Relaxed structures from a DFT study of H at the Σ9 (114)[1-10] symmetric tilt grain boundary in bcc W

They can include metastable forms and reference structures, such as a clean host or a free molecule. Learned potentials proposed many of the starting structures, and made any amorphous part.

A periodic cell (HW136), relaxed in r2SCAN with the first 16 atoms held:
137
Lattice="8.9633 0 0 0 9.507 0 0 0 26.0919" pbc="T T T"
W 3.361 2.418 0.053
W 7.843 2.418 0.053
W 1.12 7.172 0.053
W 5.602 7.172 0.053
W 1.12 4.507 0.353
W 5.602 4.507 0.353
W 3.361 9.26 0.353
W 7.843 9.26 0.353
W 1.12 1.887 1.449
W 5.602 1.887 1.449
W 3.361 6.64 1.449
W 7.843 6.64 1.449
W 1.12 1.801 24.786
W 5.602 1.801 24.786
W 3.361 6.554 24.786
W 7.843 6.554 24.786
W 3.361 4.042 2.116
W 7.842 4.042 2.116
W 1.12 8.796 2.117
W 5.602 8.796 2.116
W 3.361 1.349 2.861
W 7.842 1.349 2.861
W 1.119 6.102 2.862
W 5.601 6.102 2.861
W 1.12 3.481 3.602
W 5.601 3.481 3.602
W 3.361 8.235 3.602
W 7.842 8.235 3.602
W 1.12 0.821 4.364
W 5.602 0.821 4.365
W 3.361 5.574 4.364
W 7.842 5.575 4.364
W 3.36 2.945 5.091
W 7.843 2.945 5.091
W 1.121 7.699 5.091
W 5.601 7.7 5.09
W 3.362 0.306 5.84
W 7.843 0.306 5.84
W 1.12 5.06 5.84
W 5.602 5.06 5.84
W 1.121 2.417 6.593
W 5.602 2.419 6.594
W 3.362 7.173 6.592
W 7.843 7.173 6.591
W 3.361 4.529 7.339
W 7.844 4.528 7.338
W 1.12 9.281 7.34
W 5.602 9.282 7.341
W 3.362 1.896 8.076
W 7.842 1.895 8.077
W 1.123 6.651 8.072
W 5.602 6.652 8.07
W 1.123 4.015 8.811
W 5.601 4.018 8.816
W 3.362 8.773 8.817
W 7.843 8.773 8.817
W 1.121 1.35 9.583
W 5.601 1.353 9.587
W 3.367 6.11 9.578
W 7.838 6.114 9.567
W 3.363 3.487 10.347
W 7.827 3.478 10.332
W 1.118 8.245 10.346
W 5.601 8.24 10.35
W 3.361 0.779 11.02
W 7.84 0.769 11.027
W 5.6 5.535 11.012
W 1.137 5.557 11.004
W 1.139 2.922 11.738
W 5.598 2.95 11.74
W 3.359 7.704 11.737
W 7.842 7.69 11.737
H 8.839 4.384 11.873
W 3.362 2.331 13.104
W 7.836 2.321 13.112
W 1.126 7.095 13.102
W 5.594 7.088 13.097
W 1.119 0.244 13.423
W 5.606 0.244 13.401
W 3.36 4.997 13.414
W 7.832 5.008 13.511
W 1.124 2.868 14.503
W 5.598 2.867 14.501
W 3.36 7.624 14.497
W 7.842 7.623 14.499
W 3.362 0.713 15.171
W 7.843 0.716 15.168
W 1.124 5.471 15.177
W 5.594 5.47 15.173
W 3.361 3.407 15.915
W 7.842 3.408 15.918
W 1.12 8.164 15.916
W 5.603 8.162 15.914
W 1.121 1.276 16.658
W 5.602 1.275 16.657
W 3.36 6.031 16.66
W 7.842 6.032 16.663
W 1.12 3.933 17.421
W 5.601 3.934 17.421
W 3.361 8.688 17.419
W 7.843 8.686 17.421
W 3.362 1.81 18.146
W 7.843 1.808 18.146
W 1.121 6.563 18.146
W 5.6 6.563 18.146
W 3.36 4.449 18.896
W 7.842 4.449 18.896
W 1.12 9.203 18.895
W 5.601 9.202 18.895
W 1.119 2.336 19.65
W 5.601 2.336 19.649
W 3.36 7.09 19.649
W 7.841 7.091 19.65
W 3.361 0.227 20.396
W 7.842 0.227 20.397
W 1.12 4.981 20.396
W 5.601 4.98 20.396
W 3.36 2.858 21.131
W 7.842 2.858 21.131
W 1.12 7.611 21.131
W 5.601 7.611 21.131
W 1.12 0.737 21.87
W 5.602 0.737 21.87
W 3.361 5.49 21.87
W 7.843 5.49 21.87
W 1.12 3.399 22.637
W 5.602 3.399 22.637
W 3.361 8.152 22.638
W 7.842 8.152 22.637
W 3.361 1.264 23.401
W 7.842 1.263 23.401
W 1.12 6.017 23.401
W 5.601 6.017 23.401
W 3.361 3.974 24.072
W 7.843 3.975 24.072
W 1.121 8.728 24.072
W 5.603 8.728 24.072

A periodic cell (HW136), relaxed in r2SCAN with the first 16 atoms held:
137
Lattice="8.9633 0 0 0 9.507 0 0 0 26.0919" pbc="T T T"
W 3.361 2.418 0.053
W 7.843 2.418 0.053
W 1.12 7.172 0.053
W 5.602 7.172 0.053
W 1.12 4.507 0.353
W 5.602 4.507 0.353
W 3.361 9.26 0.353
W 7.843 9.26 0.353
W 1.12 1.887 1.449
W 5.602 1.887 1.449
W 3.361 6.64 1.449
W 7.843 6.64 1.449
W 1.12 1.801 24.786
W 5.602 1.801 24.786
W 3.361 6.554 24.786
W 7.843 6.554 24.786
W 3.36 4.043 2.115
W 7.841 4.043 2.115
W 1.119 8.796 2.115
W 5.6 8.796 2.115
W 3.36 1.349 2.86
W 7.841 1.349 2.859
W 1.119 6.103 2.861
W 5.6 6.103 2.861
W 1.119 3.482 3.6
W 5.6 3.482 3.601
W 3.36 8.235 3.601
W 7.841 8.235 3.6
W 1.118 0.821 4.363
W 5.6 0.821 4.363
W 3.36 5.574 4.364
W 7.841 5.574 4.363
W 3.359 2.947 5.088
W 7.84 2.946 5.088
W 1.118 7.698 5.088
W 5.6 7.698 5.089
W 3.359 0.307 5.836
W 7.84 0.306 5.836
W 1.119 5.06 5.839
W 5.6 5.06 5.839
W 1.118 2.42 6.588
W 5.599 2.42 6.59
W 3.359 7.172 6.592
W 7.84 7.171 6.589
W 3.358 4.529 7.34
W 7.84 4.528 7.338
W 1.118 9.28 7.333
W 5.597 9.281 7.336
W 3.358 1.9 8.067
W 7.836 1.898 8.067
W 1.118 6.651 8.075
W 5.599 6.65 8.073
W 1.118 4.02 8.813
W 5.599 4.02 8.814
W 3.357 8.772 8.814
W 7.84 8.766 8.803
W 1.122 1.357 9.555
W 5.591 1.357 9.573
W 3.358 6.111 9.585
W 7.839 6.109 9.582
W 3.362 3.492 10.347
W 7.842 3.495 10.339
W 1.116 8.245 10.348
W 5.595 8.239 10.345
W 3.359 0.785 11.008
W 7.803 0.771 10.975
W 1.121 5.53 11.02
W 5.6 5.535 11.017
W 1.139 2.951 11.724
W 5.605 2.955 11.739
W 3.36 7.708 11.738
W 7.837 7.7 11.735
H 0.185 1.219 12.263
W 3.37 2.339 13.101
W 7.838 2.352 13.104
W 1.118 7.084 13.101
W 5.601 7.087 13.1
W 5.602 0.242 13.42
W 3.361 4.996 13.416
W 7.836 4.998 13.425
W 1.16 0.201 13.553
W 1.133 2.881 14.51
W 5.609 2.868 14.501
W 3.37 7.613 14.502
W 7.839 7.622 14.498
W 3.374 0.715 15.174
W 7.845 0.717 15.182
W 1.123 5.471 15.174
W 5.606 5.468 15.172
W 3.366 3.409 15.921
W 7.848 3.409 15.917
W 1.125 8.159 15.92
W 5.607 8.16 15.918
W 1.127 1.278 16.671
W 5.608 1.276 16.665
W 3.365 6.028 16.661
W 7.848 6.029 16.66
W 1.125 3.933 17.423
W 5.606 3.934 17.42
W 3.367 8.686 17.423
W 7.847 8.685 17.424
W 3.367 1.808 18.149
W 7.847 1.809 18.148
W 5.606 6.562 18.148
W 1.125 6.561 18.15
W 3.365 4.449 18.898
W 7.846 4.449 18.897
W 1.124 9.202 18.899
W 5.606 9.202 18.899
W 1.123 2.338 19.654
W 5.604 2.337 19.652
W 3.364 7.089 19.651
W 7.845 7.089 19.652
W 3.363 0.227 20.398
W 7.845 0.227 20.399
W 1.123 4.981 20.398
W 5.604 4.98 20.398
W 3.363 2.858 21.133
W 7.845 2.858 21.133
W 1.122 7.611 21.134
W 5.604 7.611 21.133
W 1.123 0.736 21.872
W 5.604 0.737 21.872
W 3.363 5.49 21.871
W 7.845 5.49 21.871
W 1.121 3.399 22.639
W 5.603 3.399 22.639
W 3.363 8.152 22.639
W 7.845 8.152 22.639
W 3.362 1.264 23.401
W 7.843 1.264 23.401
W 1.121 6.016 23.402
W 5.603 6.017 23.402
W 3.362 3.974 24.073
W 7.844 3.974 24.073
W 1.121 8.728 24.073
W 5.603 8.728 24.073

A periodic cell (HW136), relaxed in r2SCAN with the first 16 atoms held:
137
Lattice="8.9633 0 0 0 9.507 0 0 0 26.0919" pbc="T T T"
W 3.361 2.418 0.053
W 7.843 2.418 0.053
W 1.12 7.172 0.053
W 5.602 7.172 0.053
W 1.12 4.507 0.353
W 5.602 4.507 0.353
W 3.361 9.26 0.353
W 7.843 9.26 0.353
W 1.12 1.887 1.449
W 5.602 1.887 1.449
W 3.361 6.64 1.449
W 7.843 6.64 1.449
W 1.12 1.801 24.786
W 5.602 1.801 24.786
W 3.361 6.554 24.786
W 7.843 6.554 24.786
W 3.36 4.042 2.117
W 7.842 4.042 2.117
W 1.12 8.795 2.117
W 5.601 8.795 2.117
W 3.36 1.349 2.861
W 7.842 1.349 2.862
W 1.119 6.103 2.862
W 5.601 6.103 2.862
W 1.119 3.481 3.603
W 5.601 3.481 3.603
W 3.36 8.235 3.603
W 7.842 8.235 3.603
W 1.119 0.821 4.366
W 5.601 0.821 4.366
W 3.36 5.574 4.365
W 7.842 5.574 4.366
W 3.36 2.945 5.092
W 7.842 2.946 5.093
W 1.119 7.698 5.092
W 5.601 7.698 5.092
W 3.36 0.306 5.84
W 7.842 0.306 5.842
W 1.119 5.06 5.842
W 5.601 5.06 5.843
W 1.119 2.418 6.595
W 5.602 2.418 6.595
W 3.36 7.171 6.595
W 7.842 7.172 6.596
W 3.36 4.527 7.342
W 7.842 4.527 7.343
W 1.118 9.281 7.342
W 5.601 9.281 7.341
W 3.361 1.896 8.076
W 7.842 1.897 8.076
W 1.118 6.648 8.077
W 5.601 6.649 8.078
W 1.119 4.017 8.819
W 5.601 4.017 8.82
W 3.36 8.767 8.81
W 7.841 8.77 8.819
W 1.116 1.354 9.583
W 5.603 1.354 9.582
W 3.36 6.106 9.585
W 7.84 6.108 9.587
W 3.36 3.493 10.348
W 1.117 8.24 10.345
W 5.6 8.242 10.348
W 7.841 3.488 10.351
W 3.36 0.783 10.996
W 7.842 0.78 11.018
W 1.119 5.531 11.021
W 5.601 5.533 11.024
W 5.601 2.948 11.739
W 1.12 2.952 11.738
W 3.36 7.7 11.731
W 7.842 7.705 11.739
H 3.095 0.39 13.105
W 3.367 2.335 13.102
W 7.846 2.337 13.101
W 1.12 7.078 13.098
W 5.599 7.092 13.098
W 1.11 0.229 13.398
W 5.63 0.246 13.433
W 3.362 5.002 13.402
W 7.839 5.003 13.407
W 1.12 2.876 14.498
W 5.603 2.872 14.497
W 3.362 7.624 14.499
W 7.843 7.622 14.495
W 3.364 0.72 15.199
W 7.842 0.717 15.166
W 1.121 5.469 15.168
W 5.602 5.471 15.164
W 3.362 3.414 15.912
W 7.845 3.412 15.912
W 1.121 8.163 15.912
W 5.603 8.163 15.913
W 1.119 1.278 16.655
W 5.607 1.278 16.659
W 3.362 6.031 16.653
W 7.843 6.031 16.655
W 1.121 3.936 17.417
W 5.603 3.936 17.416
W 3.362 8.687 17.422
W 7.843 8.688 17.416
W 3.363 1.811 18.144
W 7.846 1.812 18.144
W 1.121 6.564 18.143
W 5.603 6.564 18.143
W 3.362 4.45 18.893
W 7.843 4.45 18.893
W 1.12 9.203 18.893
W 5.603 9.204 18.894
W 1.12 2.337 19.646
W 5.602 2.338 19.647
W 3.361 7.09 19.647
W 7.842 7.091 19.647
W 3.361 0.228 20.395
W 7.843 0.228 20.395
W 1.12 4.981 20.394
W 5.602 4.981 20.394
W 3.361 2.859 21.129
W 7.843 2.859 21.129
W 1.12 7.612 21.129
W 5.602 7.612 21.13
W 1.121 0.737 21.868
W 5.602 0.737 21.869
W 3.362 5.49 21.869
W 7.843 5.491 21.868
W 1.121 3.399 22.636
W 5.602 3.399 22.636
W 3.361 8.153 22.636
W 7.843 8.152 22.636
W 3.361 1.264 23.4
W 7.842 1.264 23.4
W 1.12 6.018 23.4
W 5.602 6.018 23.4
W 3.361 3.975 24.071
W 7.844 3.975 24.072
W 1.121 8.728 24.071
W 5.602 8.728 24.071

A periodic cell (HW136), relaxed in r2SCAN with the first 16 atoms held:
137
Lattice="8.9633 0 0 0 9.507 0 0 0 26.0919" pbc="T T T"
W 3.361 2.418 0.053
W 7.843 2.418 0.053
W 1.12 7.172 0.053
W 5.602 7.172 0.053
W 1.12 4.507 0.353
W 5.602 4.507 0.353
W 3.361 9.26 0.353
W 7.843 9.26 0.353
W 1.12 1.887 1.449
W 5.602 1.887 1.449
W 3.361 6.64 1.449
W 7.843 6.64 1.449
W 1.12 1.801 24.786
W 5.602 1.801 24.786
W 3.361 6.554 24.786
W 7.843 6.554 24.786
W 3.361 4.043 2.116
W 7.842 4.043 2.116
W 1.119 8.796 2.117
W 5.601 8.796 2.117
W 3.36 1.35 2.862
W 7.841 1.35 2.862
W 1.119 6.103 2.861
W 5.601 6.104 2.862
W 1.119 3.483 3.602
W 5.601 3.483 3.603
W 3.36 8.236 3.603
W 7.841 8.236 3.603
W 1.119 0.822 4.365
W 5.601 0.822 4.365
W 3.36 5.576 4.366
W 7.842 5.576 4.366
W 3.36 2.948 5.092
W 7.841 2.948 5.091
W 1.119 7.7 5.092
W 5.601 7.7 5.093
W 3.361 0.308 5.841
W 7.841 0.309 5.84
W 1.119 5.062 5.841
W 5.601 5.062 5.842
W 1.119 2.424 6.59
W 5.6 2.421 6.595
W 3.361 7.174 6.595
W 7.842 7.174 6.596
W 3.361 4.532 7.343
W 7.841 4.532 7.343
W 1.12 9.281 7.339
W 5.601 9.283 7.343
W 3.363 1.9 8.075
W 7.837 1.902 8.069
W 1.12 6.653 8.081
W 5.601 6.652 8.08
W 1.119 4.024 8.818
W 5.601 4.021 8.82
W 3.363 8.77 8.815
W 7.842 8.773 8.816
W 1.116 1.374 9.543
W 5.603 1.356 9.587
W 3.36 6.11 9.588
W 7.843 6.113 9.589
W 3.361 3.493 10.348
W 7.841 3.492 10.348
W 1.118 8.239 10.356
W 5.601 8.245 10.353
W 3.368 0.781 11.026
W 7.828 0.786 11.01
W 1.12 5.527 11.032
W 5.603 5.534 11.021
H 1.366 0.53 11.322
W 1.117 2.948 11.735
W 5.601 2.951 11.74
W 3.37 7.691 11.745
W 7.839 7.704 11.744
W 3.367 2.339 13.104
W 7.841 2.33 13.098
W 1.122 7.08 13.109
W 5.606 7.084 13.103
W 5.604 0.244 13.393
W 3.362 4.998 13.414
W 7.852 4.994 13.398
W 1.126 0.23 13.483
W 1.123 2.87 14.496
W 5.605 2.87 14.497
W 3.368 7.618 14.498
W 7.843 7.617 14.498
W 3.367 0.714 15.169
W 7.842 0.712 15.17
W 1.123 5.465 15.171
W 5.605 5.464 15.169
W 3.365 3.407 15.915
W 7.846 3.406 15.913
W 1.124 8.159 15.914
W 5.605 8.159 15.914
W 1.123 1.275 16.659
W 5.605 1.274 16.656
W 3.364 6.027 16.656
W 7.846 6.026 16.655
W 1.123 3.931 17.419
W 5.605 3.932 17.417
W 3.364 8.685 17.418
W 7.845 8.685 17.418
W 3.365 1.808 18.144
W 7.845 1.808 18.144
W 1.123 6.56 18.145
W 5.605 6.561 18.144
W 3.363 4.447 18.894
W 7.844 4.447 18.893
W 1.122 9.201 18.893
W 5.604 9.201 18.894
W 1.121 2.335 19.648
W 5.603 2.335 19.647
W 3.362 7.088 19.648
W 7.844 7.088 19.647
W 3.362 0.226 20.395
W 7.844 0.225 20.395
W 1.122 4.979 20.395
W 5.603 4.979 20.395
W 3.362 2.857 21.13
W 7.844 2.857 21.129
W 1.121 7.61 21.13
W 5.603 7.61 21.13
W 1.122 0.735 21.869
W 5.603 0.736 21.869
W 3.362 5.489 21.869
W 7.844 5.489 21.869
W 1.121 3.398 22.636
W 5.603 3.398 22.636
W 3.362 8.151 22.636
W 7.844 8.151 22.636
W 3.361 1.263 23.4
W 7.843 1.263 23.4
W 1.12 6.016 23.4
W 5.602 6.016 23.4
W 3.362 3.974 24.072
W 7.844 3.974 24.071
W 1.121 8.728 24.071
W 5.603 8.728 24.072

A periodic cell (HW135), relaxed in r2SCAN with the first 16 atoms held:
136
Lattice="8.9633 0 0 0 9.507 0 0 0 26.0919" pbc="T T T"
W 3.361 2.418 0.053
W 7.843 2.418 0.053
W 1.12 7.172 0.053
W 5.602 7.172 0.053
W 1.12 4.507 0.353
W 5.602 4.507 0.353
W 3.361 9.26 0.353
W 7.843 9.26 0.353
W 1.12 1.887 1.449
W 5.602 1.887 1.449
W 3.361 6.64 1.449
W 7.843 6.64 1.449
W 1.12 1.801 24.786
W 5.602 1.801 24.786
W 3.361 6.554 24.786
W 7.843 6.554 24.786
W 3.36 4.043 2.129
W 7.842 4.043 2.128
W 1.12 8.795 2.129
W 5.601 8.795 2.128
W 3.36 1.352 2.876
W 7.841 1.351 2.874
W 1.121 6.106 2.876
W 5.599 6.106 2.876
W 1.119 3.484 3.618
W 5.601 3.483 3.62
W 3.36 8.239 3.621
W 7.841 8.237 3.617
W 1.12 0.825 4.385
W 5.599 0.824 4.386
W 3.36 5.58 4.385
W 7.842 5.579 4.383
W 3.36 2.95 5.119
W 7.841 2.947 5.114
W 1.12 7.704 5.116
W 5.599 7.704 5.116
W 3.361 0.312 5.873
W 7.841 0.312 5.866
W 1.118 5.064 5.869
W 5.602 5.065 5.869
W 1.121 2.424 6.623
W 5.599 2.424 6.626
W 3.361 7.182 6.625
W 7.841 7.18 6.619
W 3.36 4.535 7.377
W 7.841 4.533 7.365
W 1.122 9.291 7.379
W 5.597 9.296 7.385
W 3.359 1.906 8.129
W 7.839 1.904 8.114
W 1.121 6.658 8.108
W 5.599 6.66 8.107
W 7.842 8.777 8.839
W 1.121 4.019 8.856
W 5.596 4.019 8.853
W 3.36 8.796 8.879
W 1.128 1.361 9.624
W 5.591 1.362 9.646
W 3.358 6.121 9.619
W 7.841 6.116 9.608
W 3.365 3.49 10.41
W 7.839 3.5 10.376
W 1.118 8.258 10.388
W 5.597 8.254 10.387
W 7.843 0.782 11.047
W 5.593 5.535 11.05
W 1.126 5.532 11.054
W 3.346 0.873 11.195
W 7.839 7.703 11.746
W 1.148 2.949 11.778
W 5.565 2.964 11.794
W 3.358 7.746 11.776
H 2.315 1.665 12.75
W 7.84 2.363 13.096
W 1.137 7.072 13.107
W 5.587 7.071 13.107
W 3.372 4.95 13.19
W 1.161 0.274 13.427
W 5.571 0.298 13.37
W 7.848 5.035 13.419
W 1.161 2.847 14.448
W 5.541 2.816 14.428
W 3.367 7.613 14.489
W 7.846 7.623 14.473
W 3.374 0.755 14.996
W 7.841 0.718 15.133
W 5.597 5.443 15.131
W 1.128 5.453 15.14
W 3.36 3.394 15.824
W 7.847 3.4 15.865
W 1.127 8.162 15.875
W 5.601 8.162 15.873
W 1.132 1.274 16.612
W 5.596 1.273 16.608
W 3.364 6.024 16.628
W 7.844 6.021 16.617
W 1.125 3.927 17.377
W 5.598 3.925 17.371
W 3.364 8.694 17.372
W 7.844 8.682 17.39
W 3.363 1.806 18.089
W 7.845 1.808 18.102
W 1.125 6.559 18.117
W 5.602 6.558 18.115
W 3.363 4.441 18.854
W 7.844 4.443 18.861
W 1.123 9.205 18.856
W 5.602 9.205 18.856
W 1.122 2.334 19.618
W 5.603 2.335 19.618
W 3.363 7.087 19.618
W 7.843 7.088 19.618
W 3.362 0.223 20.364
W 7.844 0.225 20.368
W 1.119 4.977 20.367
W 5.605 4.976 20.365
W 3.362 2.855 21.1
W 7.843 2.852 21.104
W 1.121 7.609 21.107
W 5.604 7.61 21.106
W 1.122 0.734 21.848
W 5.603 0.733 21.848
W 3.362 5.489 21.848
W 7.843 5.487 21.848
W 1.119 3.396 22.619
W 5.604 3.395 22.619
W 3.361 8.15 22.616
W 7.843 8.148 22.618
W 3.361 1.263 23.384
W 7.843 1.262 23.388
W 1.122 6.017 23.386
W 5.6 6.017 23.385
W 3.361 3.971 24.058
W 7.844 3.971 24.057
W 1.122 8.725 24.058
W 5.601 8.725 24.059

A slab (HW136), relaxed in r2SCAN with the first 16 atoms held:
137
Lattice="8.9633 0 0 0 9.507 0 0 0 37.62" pbc="T T F"
W 1.118 1.803 18.178
W 5.6 1.803 18.178
W 3.359 6.556 18.178
W 7.84 6.556 18.178
W 3.359 2.422 19.539
W 7.84 2.422 19.539
W 1.118 7.175 19.539
W 5.6 7.175 19.539
W 1.118 4.515 19.801
W 5.6 4.515 19.801
W 3.359 9.269 19.801
W 7.84 9.269 19.801
W 1.118 1.886 20.932
W 5.6 1.886 20.932
W 3.359 6.64 20.932
W 7.84 6.64 20.932
W 3.35 2.37 6.505
W 7.832 2.37 6.505
W 1.109 7.123 6.505
W 5.591 7.123 6.505
W 1.112 0.128 7.159
W 5.594 0.128 7.159
W 3.353 4.883 7.159
W 7.835 4.883 7.159
W 1.114 2.859 7.775
W 5.595 2.859 7.775
W 3.354 7.612 7.775
W 7.836 7.612 7.776
W 3.354 0.756 8.51
W 7.836 0.756 8.51
W 1.113 5.509 8.511
W 5.595 5.509 8.511
W 3.356 3.425 9.322
W 7.837 3.425 9.322
W 1.115 8.179 9.322
W 5.596 8.179 9.322
W 1.114 1.301 10.057
W 5.595 1.301 10.057
W 3.355 6.055 10.057
W 7.836 6.055 10.057
W 1.115 3.928 10.799
W 5.596 3.928 10.799
W 3.356 8.682 10.799
W 7.837 8.682 10.799
W 3.355 1.805 11.534
W 7.837 1.805 11.534
W 1.114 6.559 11.534
W 5.596 6.559 11.534
W 3.356 4.453 12.291
W 7.838 4.453 12.291
W 1.115 9.206 12.29
W 5.597 9.206 12.29
W 1.116 2.345 13.045
W 5.598 2.345 13.044
W 3.357 7.098 13.045
W 7.839 7.098 13.045
W 3.358 0.23 13.773
W 7.839 0.23 13.773
W 1.117 4.983 13.773
W 5.598 4.983 13.773
W 3.357 2.863 14.521
W 7.839 2.863 14.521
W 1.116 7.617 14.521
W 5.598 7.617 14.521
W 1.116 0.738 15.263
W 5.598 0.738 15.262
W 3.357 5.491 15.262
W 7.838 5.491 15.262
W 1.116 3.401 16.029
W 5.598 3.401 16.029
W 3.357 8.154 16.029
W 7.839 8.154 16.029
W 3.357 1.265 16.787
W 7.839 1.265 16.787
W 1.116 6.018 16.786
W 5.598 6.018 16.786
W 3.359 3.977 17.466
W 7.841 3.977 17.467
W 1.118 8.73 17.467
W 5.6 8.731 17.467
W 3.359 4.045 21.598
W 7.841 4.044 21.601
W 1.118 8.798 21.601
W 5.6 8.798 21.601
W 7.839 1.349 22.343
W 3.358 1.35 22.345
W 1.117 6.103 22.343
W 5.598 6.103 22.343
W 1.117 3.485 23.083
W 5.599 3.485 23.083
W 3.358 8.239 23.084
W 7.84 8.238 23.084
W 7.84 5.578 23.849
W 1.117 0.824 23.851
W 5.6 0.824 23.851
W 3.359 5.579 23.851
W 3.358 2.947 24.571
W 7.84 2.948 24.574
W 1.117 7.701 24.575
W 5.599 7.702 24.575
W 3.357 0.307 25.32
W 7.839 0.308 25.32
W 1.117 5.061 25.32
W 5.597 5.061 25.321
W 1.117 2.42 26.07
W 5.597 2.42 26.07
W 3.357 7.177 26.072
W 7.838 7.174 26.075
W 3.357 4.544 26.826
W 7.839 4.54 26.821
W 1.119 9.29 26.824
W 5.595 9.29 26.824
W 3.356 1.914 27.559
W 7.838 1.911 27.555
W 1.117 6.667 27.557
W 5.596 6.667 27.558
W 1.112 4.035 28.292
W 5.602 4.035 28.292
W 3.357 8.794 28.298
W 7.838 8.791 28.289
W 1.116 1.367 29.102
W 5.597 1.367 29.102
W 3.356 6.091 29.08
W 7.838 6.12 29.106
W 3.357 3.458 29.841
W 7.838 3.462 29.838
W 1.124 8.219 29.844
W 5.589 8.218 29.843
W 1.149 5.482 30.447
W 5.561 5.481 30.447
W 7.836 0.732 30.456
W 3.354 0.767 30.488
W 1.105 2.977 31.115
W 5.606 2.978 31.114
W 7.835 7.735 31.103
W 3.353 7.806 31.146
H 3.363 9.4 32.172

A slab (HW136), relaxed in r2SCAN with the first 16 atoms held:
137
Lattice="8.9633 0 0 0 9.507 0 0 0 37.62" pbc="T T F"
W 1.118 1.803 18.178
W 5.6 1.803 18.178
W 3.359 6.556 18.178
W 7.84 6.556 18.178
W 3.359 2.422 19.539
W 7.84 2.422 19.539
W 1.118 7.175 19.539
W 5.6 7.175 19.539
W 1.118 4.515 19.801
W 5.6 4.515 19.801
W 3.359 9.269 19.801
W 7.84 9.269 19.801
W 1.118 1.886 20.932
W 5.6 1.886 20.932
W 3.359 6.64 20.932
W 7.84 6.64 20.932
H 2.168 0.897 5.635
W 3.246 2.253 6.512
W 7.816 2.358 6.501
W 1.1 7.147 6.505
W 5.594 7.14 6.511
W 1.152 0.188 7.063
W 5.594 0.145 7.163
W 3.344 4.865 7.157
W 7.83 4.886 7.158
W 5.588 2.849 7.773
W 1.082 2.876 7.812
W 3.352 7.603 7.782
W 7.851 7.631 7.775
W 3.349 0.745 8.544
W 7.831 0.758 8.507
W 1.111 5.518 8.507
W 5.59 5.51 8.498
W 3.352 3.422 9.309
W 7.824 3.431 9.321
W 1.115 8.176 9.327
W 5.596 8.179 9.325
W 1.104 1.29 10.049
W 5.593 1.302 10.06
W 3.353 6.054 10.05
W 7.833 6.055 10.054
W 1.112 3.929 10.798
W 5.592 3.928 10.797
W 3.352 8.674 10.806
W 7.837 8.681 10.794
W 3.351 1.804 11.537
W 7.833 1.805 11.534
W 1.11 6.559 11.529
W 5.594 6.558 11.53
W 3.353 4.452 12.286
W 7.834 4.454 12.288
W 1.111 9.206 12.295
W 5.594 9.206 12.291
W 1.112 2.344 13.042
W 5.595 2.344 13.044
W 3.355 7.097 13.043
W 7.836 7.098 13.042
W 3.355 0.229 13.774
W 7.837 0.23 13.774
W 1.114 4.982 13.774
W 5.595 4.983 13.773
W 3.354 2.863 14.521
W 7.837 2.863 14.52
W 1.114 7.616 14.519
W 5.596 7.616 14.52
W 1.114 0.738 15.263
W 5.596 0.738 15.263
W 3.354 5.491 15.262
W 7.836 5.491 15.261
W 1.115 3.4 16.027
W 5.597 3.401 16.028
W 3.356 8.153 16.029
W 7.837 8.153 16.028
W 3.356 1.265 16.786
W 7.838 1.265 16.786
W 1.115 6.018 16.788
W 5.597 6.018 16.786
W 3.358 3.976 17.465
W 7.839 3.977 17.465
W 1.117 8.73 17.467
W 5.598 8.73 17.467
W 3.359 4.044 21.601
W 7.84 4.044 21.601
W 1.118 8.797 21.601
W 5.6 8.797 21.601
W 3.358 1.349 22.344
W 7.839 1.349 22.344
W 1.117 6.102 22.344
W 5.599 6.102 22.344
W 1.117 3.485 23.084
W 5.599 3.485 23.084
W 3.358 8.238 23.084
W 7.839 8.238 23.084
W 1.118 0.824 23.851
W 5.599 0.825 23.851
W 3.358 5.578 23.851
W 7.84 5.578 23.851
W 3.358 2.948 24.574
W 7.84 2.948 24.574
W 1.117 7.702 24.574
W 5.599 7.702 24.574
W 3.357 0.308 25.321
W 7.839 0.308 25.321
W 1.117 5.061 25.321
W 5.598 5.061 25.321
W 1.116 2.42 26.072
W 5.597 2.42 26.072
W 3.357 7.173 26.072
W 7.838 7.173 26.072
W 3.357 4.537 26.822
W 7.838 4.537 26.822
W 1.116 9.29 26.822
W 5.598 9.29 26.822
W 3.356 1.912 27.557
W 7.838 1.912 27.557
W 1.115 6.666 27.557
W 5.597 6.666 27.557
W 1.116 4.037 28.291
W 5.598 4.037 28.291
W 3.357 8.79 28.291
W 7.839 8.79 28.291
W 1.115 1.366 29.102
W 5.597 1.366 29.102
W 3.356 6.12 29.102
W 7.838 6.12 29.102
W 3.357 3.467 29.841
W 7.838 3.467 29.841
W 1.116 8.221 29.841
W 5.597 8.221 29.841
W 3.354 0.738 30.454
W 7.836 0.738 30.454
W 1.113 5.492 30.454
W 5.595 5.492 30.454
W 1.113 2.982 31.11
W 5.595 2.982 31.11
W 3.354 7.735 31.11
W 7.836 7.735 31.11
